Relaxed structures from a DFT study of Rh on Si's site at the 30° Shockley partial in Si (Fd-3m)

They can include metastable forms and reference structures, such as a clean host or a free molecule. Learned potentials proposed many of the starting structures, and made any amorphous part.

The defect in the dipole's cell (RhSi575, net moment 1 μB), relaxed in r2SCAN:
576
Lattice="20.5541 -18.8822 0.9265 19.5229 18.8822 -0.7957 0 0 15.3992" pbc="T T T"
Si 11.991 9.033 -0.316
Si 27.572 9.814 -0.27
Si 25.385 6.671 -0.168
Si 25.363 9.019 -0.183
Si 14.227 9.825 -0.211
Si 14.248 12.198 -0.2
Si 16.552 3.534 -0.08
Si 23.229 3.529 -0.059
Si 16.5 5.89 -0.15
Si 23.175 5.882 -0.119
Si 18.726 6.669 -0.12
Si 18.706 9.026 -0.141
Si 20.93 9.807 -0.135
Si 20.938 12.164 -0.112
Si 23.159 12.948 -0.136
Si 16.494 12.961 -0.127
Si 16.547 15.321 -0.063
Si 23.194 15.305 -0.073
Si 21.021 2.741 -0.037
Si 18.792 16.109 -0.032
Si 12.383 -0.412 0.142
Si 18.924 -0.397 0.088
Si 14.555 0.39 0.072
Si 21.132 0.387 0.072
Si 12.424 -2.78 0.265
Si 25.752 -2.751 0.275
Si 28.087 -6.662 0.414
Si 10.289 -6.038 0.432
Si 10.285 -3.729 0.434
Si 30.321 -5.839 0.517
Si 30.327 -3.45 0.469
Si 8.05 -6.734 0.551
Si 5.878 -2.775 0.665
Si 32.593 -2.706 0.816
Si 5.954 -0.393 0.839
Si 3.79 0.41 0.926
Si 39.524 -0.403 1.038
Si 37.323 0.399 1.073
Si 32.794 -0.359 1.232
Si 4.064 2.764 1.155
Si 6.332 3.53 1.239
Si 6.376 5.895 1.318
Si 33.106 3.606 1.421
Si 33.128 5.942 1.472
Si 8.626 6.648 1.52
Si 28.704 6.7 1.601
Si 28.69 9.042 1.626
Si 10.875 9.841 1.583
Si 9.187 -0.625 1.714
Si 10.951 2.694 1.681
Si 30.897 2.868 1.652
Si 13.136 5.881 1.682
Si 15.354 9.037 1.728
Si 13.175 3.517 1.765
Si 26.542 3.551 1.812
Si 19.843 5.882 1.815
Si 26.502 5.9 1.751
Si 15.366 6.673 1.757
Si 22.061 6.664 1.806
Si 22.038 9.018 1.788
Si 17.588 9.813 1.779
Si 24.254 9.799 1.751
Si 24.254 12.148 1.772
Si 17.604 12.173 1.801
Si 19.835 12.955 1.82
Si 17.681 2.746 1.869
Si 24.346 2.746 1.872
Si 19.899 3.527 1.877
Si 19.884 15.312 1.886
Si 22.111 16.107 1.873
Si 15.603 -0.4 2.046
Si 22.257 -0.401 2.007
Si 28.812 -0.381 2.014
Si 11.248 0.367 2.038
Si 17.81 0.393 2.012
Si 24.453 0.393 1.99
Si 17.956 -16.119 2.08
Si 20.183 -15.322 2.066
Si 20.235 -12.965 2.143
Si 20.178 -3.537 2.121
Si 15.728 -2.754 2.13
Si 22.394 -2.754 2.132
Si 15.817 -12.161 2.196
Si 22.465 -12.18 2.163
Si 15.82 -9.812 2.225
Si 22.484 -9.821 2.196
Si 18.035 -9.028 2.19
Si 24.717 -9.042 2.247
Si 18.014 -6.675 2.18
Si 24.706 -6.68 2.229
Si 13.571 -5.909 2.24
Si 20.231 -5.891 2.174
Si 13.529 -3.555 2.192
Si 26.899 -3.531 2.238
Si 11.388 -9.072 2.342
Si 26.937 -5.893 2.311
Si 9.171 -2.885 2.324
Si 29.122 -2.709 2.325
Si 30.881 0.611 2.271
Si 29.2 -9.852 2.406
Si 11.376 -6.733 2.367
Si 31.45 -6.66 2.471
Si 6.944 -5.959 2.494
Si 6.962 -3.62 2.541
Si 33.698 -5.9 2.652
Si 33.743 -3.536 2.719
Si 7.255 0.364 2.691
Si 36.011 -2.771 2.802
Si 2.715 -0.406 2.839
Si 0.524 0.4 2.879
Si 36.283 -0.415 3.005
Si 34.116 0.387 3.075
Si 7.477 2.705 3.148
Si 34.199 2.765 3.291
Si 32.027 6.717 3.417
Si 9.748 3.432 3.536
Si 29.794 3.716 3.544
Si 9.752 5.824 3.479
Si 29.788 6.023 3.544
Si 11.992 9.03 3.536
Si 11.988 6.649 3.581
Si 14.231 9.813 3.645
Si 27.584 9.807 3.579
Si 14.319 2.737 3.732
Si 27.655 2.771 3.735
Si 16.493 5.889 3.702
Si 23.182 5.885 3.732
Si 18.721 6.668 3.731
Si 25.392 6.678 3.682
Si 18.704 9.026 3.709
Si 25.368 9.027 3.668
Si 20.929 9.809 3.715
Si 14.254 12.181 3.662
Si 20.942 12.167 3.737
Si 16.496 12.954 3.73
Si 23.166 12.952 3.712
Si 21.027 2.744 3.815
Si 16.544 3.53 3.772
Si 23.235 3.531 3.793
Si 16.551 15.313 3.8
Si 23.213 15.31 3.772
Si 18.791 16.106 3.826
Si 18.955 -0.394 3.936
Si 25.527 -0.399 3.95
Si 21.158 0.391 3.928
Si 27.698 0.406 3.906
Si 21.274 -16.116 3.983
Si 16.882 -15.314 4.029
Si 23.517 -15.322 4.013
Si 19.058 -2.749 4.036
Si 12.23 -0.429 4.048
Si 14.445 0.387 3.954
Si 16.916 -12.958 4.102
Si 23.574 -12.963 4.091
Si 19.135 -12.172 4.078
Si 19.145 -9.815 4.111
Si 21.368 -9.033 4.118
Si 21.35 -6.676 4.107
Si 16.903 -5.892 4.106
Si 23.576 -5.898 4.139
Si 16.85 -3.539 4.056
Si 23.526 -3.542 4.079
Si 12.417 -2.776 4.122
Si 25.746 -2.747 4.126
Si 25.817 -12.188 4.16
Si 12.509 -9.835 4.24
Si 25.843 -9.82 4.185
Si 14.713 -9.029 4.16
Si 14.693 -6.68 4.154
Si 28.083 -9.04 4.304
Si 28.092 -6.661 4.26
Si 10.246 -5.917 4.288
Si 10.226 -3.556 4.297
Si 30.344 -3.452 4.303
Si 8.047 -6.729 4.402
Si 30.331 -5.84 4.358
Si 5.918 -2.796 4.509
Si 32.633 -2.735 4.642
Si 6.129 -0.432 4.629
Si 3.92 0.391 4.732
Si 30.943 0.61 4.729
Si 39.51 -0.408 4.926
Si 33.004 -0.403 4.979
Si 37.326 0.399 4.975
Si 4.082 2.754 4.995
Si 6.345 3.519 5.073
Si 33.139 3.615 5.238
Si 6.384 5.888 5.159
Si 33.142 5.951 5.316
Si 30.94 2.865 5.368
Si 8.63 6.646 5.365
Si 10.874 9.843 5.433
Si 10.923 2.68 5.546
Si 13.126 5.871 5.537
Si 28.697 6.728 5.503
Si 28.688 9.062 5.502
Si 13.159 3.502 5.62
Si 26.502 5.902 5.605
Si 15.36 6.665 5.612
Si 15.352 9.03 5.585
Si 22.037 9.018 5.637
Si 17.588 9.808 5.631
Si 24.252 9.8 5.602
Si 24.248 12.148 5.627
Si 29.009 -0.35 5.745
Si 17.684 2.748 5.716
Si 24.351 2.745 5.728
Si 19.9 3.53 5.726
Si 26.549 3.549 5.658
Si 19.844 5.885 5.664
Si 22.062 6.665 5.655
Si 17.608 12.167 5.654
Si 19.838 12.953 5.67
Si 19.892 15.311 5.735
Si 22.121 16.107 5.717
Si 17.832 0.396 5.841
Si 17.96 -16.115 5.937
Si 20.185 -15.316 5.922
Si 15.635 -0.399 5.856
Si 22.26 -0.399 5.882
Si 24.461 0.393 5.873
Si 20.237 -12.959 5.996
Si 15.828 -12.153 6.041
Si 22.466 -12.172 6.016
Si 22.488 -9.813 6.047
Si 18.04 -9.024 6.041
Si 18.016 -6.671 6.034
Si 20.233 -5.889 6.026
Si 13.536 -3.556 6.042
Si 20.179 -3.534 5.974
Si 15.733 -2.753 5.974
Si 22.396 -2.753 5.985
Si 11.092 0.348 5.988
Si 15.824 -9.805 6.076
Si 24.722 -9.032 6.098
Si 24.717 -6.669 6.078
Si 13.577 -5.908 6.084
Si 26.924 -3.51 6.08
Si 11.389 -9.066 6.17
Si 11.38 -6.73 6.169
Si 26.952 -5.878 6.156
Si 29.16 -2.688 6.155
Si 29.202 -9.853 6.255
Si 31.446 -6.656 6.323
Si 9.144 -2.876 6.303
Si 6.939 -5.966 6.353
Si 6.944 -3.627 6.421
Si 33.696 -5.904 6.506
Si 33.741 -3.541 6.577
Si 2.777 -0.405 6.646
Si 7.09 0.393 6.645
Si 36.002 -2.768 6.657
Si 0.585 0.399 6.704
Si 36.207 -0.404 6.882
Si 34.023 0.426 6.949
Si 9.141 -0.623 6.957
Si 7.447 2.723 7.018
Si 34.173 2.786 7.145
Si 9.745 5.831 7.333
Si 32.034 6.722 7.263
Si 9.732 3.442 7.393
Si 29.861 3.564 7.362
Si 29.834 5.916 7.381
Si 11.983 6.653 7.432
Si 11.99 9.034 7.386
Si 27.573 9.814 7.441
Si 25.384 6.675 7.532
Si 25.363 9.022 7.517
Si 14.229 9.819 7.499
Si 14.251 12.189 7.519
Si 14.331 2.738 7.579
Si 27.676 2.771 7.578
Si 16.551 3.535 7.621
Si 23.23 3.529 7.642
Si 16.498 5.892 7.552
Si 23.175 5.882 7.583
Si 18.724 6.67 7.581
Si 18.705 9.027 7.562
Si 20.93 9.808 7.566
Si 20.937 12.165 7.591
Si 23.158 12.949 7.566
Si 16.496 12.956 7.578
Si 16.554 15.315 7.649
Si 23.192 15.306 7.629
Si 27.894 0.43 7.697
Si 21.022 2.742 7.664
Si 18.798 16.108 7.674
Si 21.289 -16.115 7.828
Si 12.38 -0.412 7.843
Si 18.928 -0.394 7.797
Si 25.67 -0.39 7.774
Si 14.551 0.39 7.774
Si 21.139 0.389 7.788
Si 16.871 -15.313 7.882
Si 23.529 -15.324 7.854
Si 23.581 -12.964 7.936
Si 19.135 -12.17 7.93
Si 16.845 -3.535 7.909
Si 23.541 -3.53 7.925
Si 19.054 -2.748 7.888
Si 16.914 -12.956 7.954
Si 25.823 -12.193 8.005
Si 19.148 -9.813 7.962
Si 25.846 -9.823 8.033
Si 14.71 -9.031 8.011
Si 21.372 -9.029 7.969
Si 14.685 -6.681 8.007
Si 21.359 -6.671 7.956
Si 16.896 -5.889 7.958
Si 23.586 -5.889 7.987
Si 12.423 -2.78 7.966
Si 25.77 -2.743 7.97
Si 12.496 -9.816 8.09
Si 28.092 -6.659 8.11
Si 10.289 -6.038 8.134
Si 10.284 -3.729 8.134
Si 28.085 -9.04 8.152
Si 30.326 -5.831 8.211
Si 30.337 -3.438 8.156
Si 8.051 -6.735 8.256
Si 5.878 -2.776 8.366
Si 32.619 -2.73 8.493
Si 5.951 -0.394 8.542
Si 3.786 0.409 8.632
Si 32.918 -0.395 8.839
Si 39.554 -0.407 8.752
Si 37.364 0.397 8.797
Si 4.063 2.764 8.856
Si 6.332 3.53 8.94
Si 6.377 5.896 9.018
Si 33.13 3.618 9.111
Si 33.14 5.952 9.167
Si 8.626 6.65 9.22
Si 30.928 2.872 9.317
Si 28.714 6.691 9.325
Si 28.695 9.035 9.338
Si 10.873 9.849 9.284
Si 9.185 -0.625 9.414
Si 10.95 2.694 9.381
Si 13.135 5.882 9.383
Si 26.508 5.9 9.443
Si 15.354 9.036 9.437
Si 13.173 3.518 9.465
Si 26.549 3.551 9.499
Si 19.843 5.883 9.515
Si 15.365 6.673 9.461
Si 22.061 6.664 9.507
Si 22.038 9.017 9.488
Si 17.587 9.813 9.483
Si 24.255 9.798 9.452
Si 24.254 12.148 9.473
Si 17.603 12.173 9.508
Si 19.834 12.955 9.524
Si 17.682 2.746 9.569
Si 24.357 2.744 9.566
Si 19.899 3.527 9.577
Si 19.884 15.313 9.593
Si 22.11 16.107 9.577
Si 15.6 -0.4 9.746
Si 22.307 -0.395 9.707
Si 28.932 -0.368 9.72
Si 11.245 0.367 9.738
Si 17.806 0.393 9.713
Si 24.529 0.393 9.689
Si 17.963 -16.117 9.782
Si 20.188 -15.319 9.767
Si 20.238 -12.962 9.845
Si 20.187 -3.531 9.82
Si 15.727 -2.754 9.831
Si 22.408 -2.749 9.831
Si 31.044 0.604 9.779
Si 15.827 -12.153 9.895
Si 22.468 -12.177 9.864
Si 15.826 -9.806 9.925
Si 22.487 -9.817 9.897
Si 18.041 -9.023 9.89
Si 24.72 -9.038 9.946
Si 18.02 -6.67 9.88
Si 24.713 -6.675 9.928
Si 13.572 -5.909 9.942
Si 20.238 -5.886 9.873
Si 13.529 -3.555 9.893
Si 26.916 -3.525 9.932
Si 11.389 -9.071 10.047
Si 26.946 -5.889 10.008
Si 9.17 -2.885 10.025
Si 29.144 -2.707 10.026
Si 29.2 -9.848 10.107
Si 11.376 -6.732 10.069
Si 31.444 -6.648 10.175
Si 6.944 -5.96 10.198
Si 6.962 -3.621 10.242
Si 33.689 -5.881 10.362
Si 33.723 -3.51 10.437
Si 7.254 0.365 10.392
Si 36.002 -2.766 10.504
Si 2.715 -0.406 10.55
Si 0.523 0.4 10.599
Si 36.279 -0.414 10.71
Si 34.099 0.381 10.777
Si 7.477 2.706 10.848
Si 34.19 2.752 10.988
Si 32.028 6.702 11.117
Si 9.747 3.434 11.236
Si 9.752 5.826 11.179
Si 11.99 9.035 11.235
Si 29.831 3.63 11.27
Si 29.808 5.961 11.254
Si 11.987 6.653 11.28
Si 14.227 9.824 11.348
Si 27.586 9.802 11.284
Si 14.319 2.737 11.431
Si 27.652 2.79 11.423
Si 16.494 5.887 11.402
Si 23.185 5.881 11.429
Si 18.721 6.667 11.431
Si 25.396 6.671 11.379
Si 18.705 9.026 11.41
Si 25.37 9.021 11.366
Si 20.93 9.808 11.415
Si 14.244 12.196 11.368
Si 20.943 12.166 11.438
Si 16.488 12.962 11.433
Si 23.167 12.951 11.413
Si 21.031 2.743 11.511
Si 16.544 3.528 11.472
Si 23.24 3.527 11.488
Si 16.538 15.322 11.505
Si 23.214 15.309 11.473
Si 18.78 16.108 11.529
Si 18.962 -0.395 11.628
Si 21.169 0.39 11.614
Si 27.827 0.449 11.637
Si 21.273 -16.115 11.687
Si 16.873 -15.317 11.728
Si 23.515 -15.322 11.714
Si 19.06 -2.75 11.733
Si 12.228 -0.43 11.747
Si 25.626 -0.391 11.658
Si 14.441 0.387 11.653
Si 16.913 -12.963 11.803
Si 23.574 -12.962 11.792
Si 19.133 -12.172 11.779
Si 19.146 -9.815 11.812
Si 21.371 -9.03 11.818
Si 21.356 -6.671 11.807
Si 16.903 -5.894 11.806
Si 23.585 -5.89 11.838
Si 16.851 -3.541 11.755
Si 23.541 -3.531 11.778
Si 12.417 -2.776 11.823
Si 25.772 -2.742 11.826
Si 25.816 -12.187 11.86
Si 12.508 -9.846 11.941
Si 25.842 -9.82 11.885
Si 14.712 -9.036 11.861
Si 14.693 -6.685 11.855
Si 28.081 -9.039 12.004
Si 28.089 -6.66 11.962
Si 10.246 -5.918 11.99
Si 10.226 -3.557 11.997
Si 30.328 -3.445 12.017
Si 8.048 -6.732 12.104
Si 30.32 -5.833 12.065
Si 5.918 -2.794 12.209
Rh 30.624 0.511 12.18
Si 32.575 -2.638 12.327
Si 6.131 -0.431 12.331
Si 3.923 0.391 12.436
Si 39.479 -0.405 12.639
Si 32.741 -0.232 12.6
Si 37.281 0.401 12.695
Si 4.082 2.756 12.696
Si 6.345 3.52 12.773
Si 33.072 3.535 12.94
Si 6.385 5.888 12.859
Si 33.108 5.893 13.015
Si 30.905 2.606 13.085
Si 8.63 6.648 13.065
Si 10.874 9.847 13.134
Si 10.923 2.681 13.246
Si 13.126 5.872 13.235
Si 28.708 6.698 13.201
Si 28.693 9.039 13.2
Si 13.159 3.503 13.319
Si 26.503 5.896 13.304
Si 15.36 6.665 13.31
Si 15.352 9.03 13.281
Si 22.038 9.016 13.336
Si 17.587 9.809 13.33
Si 24.254 9.796 13.3
Si 24.25 12.145 13.326
Si 17.686 2.746 13.414
Si 24.351 2.745 13.425
Si 19.903 3.528 13.423
Si 26.548 3.545 13.362
Si 19.846 5.883 13.362
Si 22.063 6.663 13.352
Si 17.606 12.169 13.351
Si 19.838 12.954 13.369
Si 19.891 15.312 13.433
Si 22.12 16.107 13.416
Si 17.832 0.393 13.532
Si 17.946 -16.115 13.64
Si 20.176 -15.318 13.624
Si 15.635 -0.4 13.55
Si 22.266 -0.402 13.563
Si 29.013 -0.298 13.63
Si 24.471 0.39 13.55
Si 20.233 -12.96 13.697
Si 15.8 -12.187 13.742
Si 22.464 -12.173 13.716
Si 22.487 -9.812 13.747
Si 18.028 -9.038 13.741
Si 18.01 -6.681 13.733
Si 20.229 -5.895 13.725
Si 13.535 -3.559 13.74
Si 20.178 -3.538 13.671
Si 15.733 -2.755 13.672
Si 22.396 -2.755 13.681
Si 11.093 0.348 13.688
Si 15.81 -9.83 13.775
Si 24.722 -9.031 13.798
Si 24.718 -6.666 13.78
Si 13.576 -5.912 13.783
Si 26.928 -3.501 13.79
Si 11.389 -9.075 13.869
Si 11.379 -6.737 13.869
Si 26.954 -5.874 13.86
Si 29.165 -2.662 13.883
Si 29.201 -9.851 13.955
Si 31.44 -6.651 14.023
Si 9.145 -2.875 14.003
Si 6.938 -5.963 14.051
Si 6.945 -3.625 14.12
Si 33.676 -5.861 14.199
Si 33.701 -3.479 14.262
Si 2.772 -0.405 14.344
Si 7.095 0.394 14.344
Si 35.973 -2.752 14.356
Si 0.576 0.399 14.403
Si 36.083 -0.383 14.578
Si 33.848 0.438 14.644
Si 9.145 -0.622 14.657
Si 7.449 2.724 14.717
Si 34.146 2.78 14.854
Si 9.746 5.831 15.032
Si 32.021 6.696 14.961
Si 9.733 3.443 15.092
Si 29.863 3.489 15.056
Si 29.831 5.864 15.078
Si 11.984 6.652 15.131
Si 14.333 2.737 15.277
Si 27.655 2.766 15.293
Si 21.285 -16.116 15.527
Si 25.583 -0.404 15.489
Si 27.771 0.419 15.453
Si 16.85 -15.321 15.585
Si 23.526 -15.324 15.553
Si 23.579 -12.964 15.635
Si 19.124 -12.177 15.629
Si 16.842 -3.539 15.606
Si 23.528 -3.54 15.626
Si 19.051 -2.751 15.584
Si 16.902 -12.966 15.654
Si 25.822 -12.194 15.704
Si 19.142 -9.82 15.661
Si 25.844 -9.825 15.732
Si 14.703 -9.043 15.709
Si 21.366 -9.035 15.668
Si 14.681 -6.69 15.705
Si 21.352 -6.678 15.656
Si 16.892 -5.895 15.656
Si 23.578 -5.897 15.688
Si 12.49 -9.835 15.788
Si 28.082 -9.042 15.853
